Relaxed structures from a DFT study of hexafluoroacetylacetone (enol) adsorbed on amorphous SiO2 with 4.1 OH per nm²

They can include metastable forms and reference structures, such as a clean host or a free molecule. Learned potentials proposed many of the starting structures, and made any amorphous part.

A slab (C5F6H14O62Si29), relaxed in r2SCAN+rVV10 with the first 34 atoms held:
116
Lattice="12.0481 0 0 -0.1842 12.0409 0 0 0 32" pbc="T T F"
H 6.495 8.504 5
H 1.397 2.37 5.221
H 5.891 4.253 5.189
H 11.44 11.547 5.236
O 0.269 11.591 5.618
O 0.771 2.226 5.933
O 8.161 3.645 6.092
H 10.633 4.226 6.212
Si 6.606 3.958 6.436
Si 6.571 8.685 6.449
Si 0.771 0.764 6.654
O 7.192 10.182 6.744
H 2.94 4.14 6.884
Si 9.444 3.98 7.027
O 5.941 2.668 7.147
O 7.549 7.546 7.092
O 5.076 8.57 7.086
O 2.237 0.405 7.21
O 6.488 5.182 7.481
O 9.145 0.083 7.704
O 11.695 0.874 7.784
O 9.067 5.368 7.81
O 3.884 10.753 7.875
O 9.703 2.679 7.951
Si 7.654 6.183 7.968
Si 7.948 10.878 8
Si 3.326 0.06 8.346
Si 10.2 1.178 8.301
Si 4.285 9.267 8.312
O 8.806 9.659 8.647
O 2.967 8.441 8.835
O 6.863 11.426 9.101
O 5.329 9.28 9.562
O 2.308 11.819 9.685
Si 3.018 4.299 8.327
O 3.031 5.896 8.45
O 4.473 1.162 8.658
Si 5.365 2.513 8.667
O 4.381 3.742 8.99
O 1.799 3.612 9.148
O 7.32 6.421 9.534
Si 2.858 7.017 9.567
O 6.533 2.617 9.799
O 10.354 1.103 9.903
Si 9.195 9.476 10.216
O 1.414 6.775 10.268
O 11.726 3.294 10.547
O 10.675 10.009 10.513
O 4.137 7.028 10.577
Si 1.295 3.317 10.661
O 9.003 7.961 10.713
Si 7.103 11.492 10.705
O 9.038 3.183 10.777
Si 10.453 2.374 10.914
Si 4.963 8.401 10.911
O 7.965 0.861 11.043
Si 7.606 2.434 11.004
Si 7.66 7.081 10.963
Si 2.009 0.282 11.141
O 8.17 10.357 11.104
O 1.938 1.913 11.184
O 0.338 11.775 11.395
O 6.409 7.99 11.493
O 1.705 4.57 11.644
Si 1.189 6.12 11.74
O 5.86 11.323 11.725
O 3.97 9.258 11.849
Si 11.406 10.587 11.834
O 7.959 6.039 12.155
O 11.724 6.149 12.335
O 2.775 11.633 12.266
O 10.73 1.846 12.406
O 0.18 9.316 12.407
O 7.104 2.768 12.504
O 1.972 7.19 12.698
O 10.335 11.25 12.885
Si 3.371 10.281 12.954
F 3.867 2.823 13.332
Si 1.166 8.455 13.369
H 8.003 10.382 13.436
Si 5.952 11.274 13.377
Si 10.291 0.732 13.482
Si 8.267 6.43 13.715
O 8.742 1.015 13.836
Si 11.213 6.579 13.837
O 9.722 7.172 13.758
O 6.222 0.725 13.949
Si 7.347 1.878 13.868
O 2.274 9.507 13.873
O 7.14 10.263 13.85
O 4.574 10.671 13.94
F 1.869 2.353 14.054
H 7.029 8.287 14.135
C 3.059 2.833 14.404
O 7.119 7.347 14.355
O 0.182 7.718 14.438
O 8.396 5.07 14.602
O 11.248 0.959 14.766
O 11.13 5.274 14.805
H 11.935 4.742 14.885
O 1.848 4.855 14.85
H 9.312 4.889 14.881
C 2.94 4.269 14.952
H 7.541 3.718 15.051
O 7.179 2.813 15.156
F 3.589 2.02 15.327
H 11.159 0.383 15.526
H 5.012 4.262 15.634
C 4.095 4.829 15.556
H 2.228 6.288 15.557
O 2.918 6.825 16.046
C 3.99 6.081 16.097
F 5.314 7.979 16.533
F 6.232 6.031 16.831
C 5.099 6.723 16.916
F 4.72 6.745 18.207

A slab (C5F6H14O62Si29), relaxed in r2SCAN+rVV10 with the first 34 atoms held:
116
Lattice="12.0481 0 0 -0.1842 12.0409 0 0 0 32" pbc="T T F"
H 6.495 8.504 5
H 1.397 2.37 5.221
H 5.891 4.253 5.189
H 11.44 11.547 5.236
O 0.269 11.591 5.618
O 0.771 2.226 5.933
O 8.161 3.645 6.092
H 10.633 4.226 6.212
Si 6.606 3.958 6.436
Si 6.571 8.685 6.449
Si 0.771 0.764 6.654
O 7.192 10.182 6.744
H 2.94 4.14 6.884
Si 9.444 3.98 7.027
O 5.941 2.668 7.147
O 7.549 7.546 7.092
O 5.076 8.57 7.086
O 2.237 0.405 7.21
O 6.488 5.182 7.481
O 9.145 0.083 7.704
O 11.695 0.874 7.784
O 9.067 5.368 7.81
O 3.884 10.753 7.875
O 9.703 2.679 7.951
Si 7.654 6.183 7.968
Si 7.948 10.878 8
Si 3.326 0.06 8.346
Si 10.2 1.178 8.301
Si 4.285 9.267 8.312
O 8.806 9.659 8.647
O 2.967 8.441 8.835
O 6.863 11.426 9.101
O 5.329 9.28 9.562
O 2.308 11.819 9.685
Si 3.021 4.293 8.327
O 3.037 5.89 8.443
O 4.472 1.162 8.659
Si 5.367 2.511 8.668
O 4.387 3.742 8.991
O 1.81 3.593 9.15
O 7.325 6.421 9.536
Si 2.856 7.014 9.557
O 6.532 2.613 9.803
O 10.343 1.093 9.903
O 1.4 6.768 10.231
Si 9.191 9.475 10.218
O 11.727 3.271 10.537
O 10.669 10.015 10.516
O 4.131 7.026 10.573
Si 1.295 3.311 10.662
O 9.001 7.962 10.72
Si 7.099 11.49 10.705
O 9.036 3.179 10.772
Si 10.447 2.365 10.912
Si 4.962 8.395 10.909
Si 7.604 2.436 11.011
Si 7.66 7.077 10.969
Si 2.005 0.282 11.139
O 7.952 0.859 11.061
O 8.168 10.358 11.106
O 1.948 1.917 11.219
O 0.328 11.79 11.386
O 6.406 7.984 11.495
O 1.685 4.577 11.63
Si 1.171 6.127 11.706
O 5.849 11.308 11.715
Si 11.404 10.594 11.832
O 3.974 9.255 11.85
O 7.957 6.035 12.16
O 11.708 6.144 12.307
O 2.759 11.623 12.265
O 10.719 1.844 12.406
O 0.185 9.331 12.403
O 7.111 2.781 12.513
O 1.952 7.202 12.652
Si 3.359 10.27 12.95
O 10.352 11.257 12.903
F 3.998 4.513 13.439
Si 1.158 8.447 13.36
Si 5.944 11.267 13.365
Si 10.296 0.735 13.503
H 7.995 10.372 13.479
Si 8.261 6.391 13.73
Si 11.223 6.551 13.825
O 9.723 7.118 13.787
O 6.227 0.724 13.917
O 8.757 1.048 13.863
Si 7.349 1.883 13.873
O 2.274 9.488 13.87
O 7.115 10.249 13.855
O 4.553 10.695 13.936
H 7.015 8.236 14.164
O 7.125 7.303 14.396
O 0.17 7.707 14.416
O 1.713 2.898 14.464
H 1.442 1.951 14.645
O 8.385 5.012 14.587
C 3.516 4.412 14.684
O 11.201 0.952 14.822
H 11.934 4.616 14.779
O 11.187 5.224 14.771
F 2.552 5.339 14.834
C 2.94 3.026 14.923
H 9.293 4.822 14.876
H 11.867 0.311 15.085
H 7.449 3.697 15.108
O 7.119 2.779 15.177
O 1.902 0.489 15.323
F 4.5 4.687 15.535
C 3.649 2.052 15.555
C 3.012 0.793 15.776
H 4.652 2.247 15.907
F 3.104 10.602 16.553
F 4.846 11.893 16.646
C 3.514 11.848 16.744
F 3.367 0.173 18

A slab (C5F6H14O62Si29), relaxed in r2SCAN+rVV10 with the first 34 atoms held:
116
Lattice="12.0481 0 0 -0.1842 12.0409 0 0 0 32" pbc="T T F"
H 6.495 8.504 5
H 1.397 2.37 5.221
H 5.891 4.253 5.189
H 11.44 11.547 5.236
O 0.269 11.591 5.618
O 0.771 2.226 5.933
O 8.161 3.645 6.092
H 10.633 4.226 6.212
Si 6.606 3.958 6.436
Si 6.571 8.685 6.449
Si 0.771 0.764 6.654
O 7.192 10.182 6.744
H 2.94 4.14 6.884
Si 9.444 3.98 7.027
O 5.941 2.668 7.147
O 7.549 7.546 7.092
O 5.076 8.57 7.086
O 2.237 0.405 7.21
O 6.488 5.182 7.481
O 9.145 0.083 7.704
O 11.695 0.874 7.784
O 9.067 5.368 7.81
O 3.884 10.753 7.875
O 9.703 2.679 7.951
Si 7.654 6.183 7.968
Si 7.948 10.878 8
Si 3.326 0.06 8.346
Si 10.2 1.178 8.301
Si 4.285 9.267 8.312
O 8.806 9.659 8.647
O 2.967 8.441 8.835
O 6.863 11.426 9.101
O 5.329 9.28 9.562
O 2.308 11.819 9.685
Si 3.016 4.292 8.329
O 3.015 5.889 8.452
O 4.471 1.163 8.66
Si 5.366 2.513 8.668
O 4.384 3.744 8.989
O 1.805 3.591 9.151
O 7.322 6.421 9.536
Si 2.852 7.017 9.564
O 6.532 2.616 9.803
O 10.347 1.095 9.903
Si 9.195 9.474 10.217
O 1.403 6.786 10.261
O 10.674 10.009 10.515
O 11.727 3.275 10.551
O 4.134 7.023 10.571
Si 1.294 3.311 10.665
O 9.002 7.96 10.716
Si 7.103 11.487 10.704
O 9.038 3.175 10.783
Si 10.45 2.359 10.922
Si 4.961 8.395 10.907
Si 7.603 2.431 11.011
Si 7.658 7.08 10.967
Si 2.008 0.281 11.14
O 7.955 0.857 11.051
O 8.171 10.356 11.104
O 1.946 1.914 11.214
O 0.336 11.782 11.388
O 6.405 7.989 11.492
O 1.695 4.578 11.634
Si 1.176 6.126 11.728
O 5.854 11.306 11.717
O 3.96 9.249 11.842
Si 11.406 10.591 11.834
O 7.948 6.041 12.163
O 11.713 6.136 12.331
O 2.769 11.627 12.269
O 10.725 1.832 12.412
O 0.196 9.324 12.394
O 7.101 2.763 12.513
O 1.956 7.186 12.696
Si 3.363 10.268 12.946
O 10.355 11.256 12.896
Si 1.156 8.451 13.37
Si 5.956 11.255 13.365
Si 10.296 0.73 13.519
H 8.022 10.396 13.51
F 3.435 2.938 13.682
Si 8.247 6.416 13.73
O 8.742 1.014 13.846
Si 11.206 6.57 13.834
O 9.711 7.143 13.777
O 7.132 10.241 13.847
O 6.224 0.707 13.937
Si 7.349 1.867 13.873
O 2.272 9.5 13.88
O 4.567 10.668 13.931
F 1.311 2.896 14.15
H 7.029 8.279 14.16
O 7.115 7.341 14.384
O 0.156 7.725 14.426
O 8.361 5.043 14.599
C 2.547 2.78 14.666
H 11.843 4.596 14.777
O 11.146 5.258 14.803
H 0.031 0.8 14.912
O 11.117 0.924 14.881
H 9.267 4.859 14.898
H 7.454 3.696 15.09
O 1.828 0.566 15.249
O 7.138 2.774 15.173
C 2.737 1.41 15.347
F 2.713 3.779 15.545
C 3.958 1.206 16.03
H 4.731 1.961 16.041
H 2.336 11.348 16.125
C 3.981 12.039 16.634
F 5.914 10.718 16.69
O 3.127 11.054 16.658
C 5.28 11.698 17.346
F 6.273 0.712 17.411
F 5.03 11.273 18.59

A slab (C5F6H14O62Si29), relaxed in r2SCAN+rVV10 with the first 34 atoms held:
116
Lattice="12.0481 0 0 -0.1842 12.0409 0 0 0 32" pbc="T T F"
H 6.495 8.504 5
H 1.397 2.37 5.221
H 5.891 4.253 5.189
H 11.44 11.547 5.236
O 0.269 11.591 5.618
O 0.771 2.226 5.933
O 8.161 3.645 6.092
H 10.633 4.226 6.212
Si 6.606 3.958 6.436
Si 6.571 8.685 6.449
Si 0.771 0.764 6.654
O 7.192 10.182 6.744
H 2.94 4.14 6.884
Si 9.444 3.98 7.027
O 5.941 2.668 7.147
O 7.549 7.546 7.092
O 5.076 8.57 7.086
O 2.237 0.405 7.21
O 6.488 5.182 7.481
O 9.145 0.083 7.704
O 11.695 0.874 7.784
O 9.067 5.368 7.81
O 3.884 10.753 7.875
O 9.703 2.679 7.951
Si 7.654 6.183 7.968
Si 7.948 10.878 8
Si 3.326 0.06 8.346
Si 10.2 1.178 8.301
Si 4.285 9.267 8.312
O 8.806 9.659 8.647
O 2.967 8.441 8.835
O 6.863 11.426 9.101
O 5.329 9.28 9.562
O 2.308 11.819 9.685
Si 3.023 4.294 8.326
O 3.032 5.891 8.443
O 4.47 1.163 8.659
Si 5.367 2.512 8.669
O 4.389 3.746 8.989
O 1.814 3.587 9.146
O 7.326 6.418 9.537
Si 2.855 7.014 9.559
O 6.527 2.609 9.81
O 10.352 1.103 9.902
O 1.404 6.762 10.241
Si 9.19 9.474 10.218
O 11.729 3.291 10.534
O 10.669 10.014 10.516
O 4.134 7.024 10.57
Si 1.299 3.314 10.659
O 9.004 7.96 10.716
Si 7.103 11.493 10.706
O 9.031 3.191 10.757
Si 10.445 2.386 10.895
Si 4.965 8.393 10.907
O 7.969 0.86 11.048
Si 7.607 2.434 11.011
Si 7.663 7.075 10.97
Si 2.004 0.279 11.14
O 8.167 10.356 11.105
O 1.934 1.913 11.221
O 0.331 11.778 11.394
O 6.408 7.983 11.492
O 1.707 4.57 11.63
Si 1.187 6.12 11.721
O 5.857 11.329 11.724
O 3.977 9.256 11.844
Si 11.406 10.581 11.835
O 7.963 6.039 12.166
O 11.73 6.122 12.331
O 2.763 11.626 12.266
O 10.707 1.861 12.392
O 0.176 9.316 12.411
O 7.132 2.765 12.521
O 1.967 7.208 12.655
Si 3.367 10.271 12.944
O 10.348 11.25 12.899
Si 1.162 8.444 13.367
Si 5.947 11.277 13.376
Si 10.296 0.73 13.464
H 8.008 10.402 13.51
F 3.767 3.724 13.734
Si 8.277 6.413 13.732
Si 11.237 6.536 13.846
O 9.745 7.128 13.777
O 6.23 0.728 13.946
O 8.763 1.004 13.862
Si 7.366 1.874 13.887
O 2.271 9.502 13.863
O 7.12 10.257 13.858
O 4.559 10.688 13.933
H 7.043 8.273 14.154
O 7.148 7.34 14.388
O 0.189 7.696 14.429
F 2.26 5.062 14.549
O 8.394 5.042 14.601
O 11.294 0.924 14.741
H 11.727 1.808 14.818
C 3.003 3.978 14.805
H 11.908 4.588 14.844
O 11.173 5.223 14.799
H 9.303 4.866 14.899
O 0.879 2.928 15.009
C 2.1 2.758 15.122
H 7.5 3.704 15.099
O 7.203 2.776 15.189
H 0.467 0.335 15.54
C 2.834 1.625 15.563
H 3.905 1.764 15.631
F 3.808 4.265 15.832
C 2.371 0.438 16.071
O 1.005 11.948 16.093
F 3.022 10.314 16.56
F 4.432 11.952 16.688
C 3.159 11.6 16.87
F 2.869 11.748 18.175

The free adsorbate (C5F6H2O2), relaxed in r2SCAN+rVV10:
15
C5F6H2O2
O -1.923 -0.375 -0.712
C -1.022 0.465 -0.658
C 0.228 0.263 0.003
C 0.429 -0.943 0.605
O -0.443 -1.916 0.618
C 1.714 -1.299 1.329
F 2.562 -0.265 1.353
F 2.321 -2.324 0.718
F 1.457 -1.661 2.59
C -1.235 1.83 -1.342
F -0.28 2.031 -2.268
F -2.419 1.91 -1.929
F -1.135 2.819 -0.436
H 0.986 1.029 0.024
H -1.241 -1.564 0.105
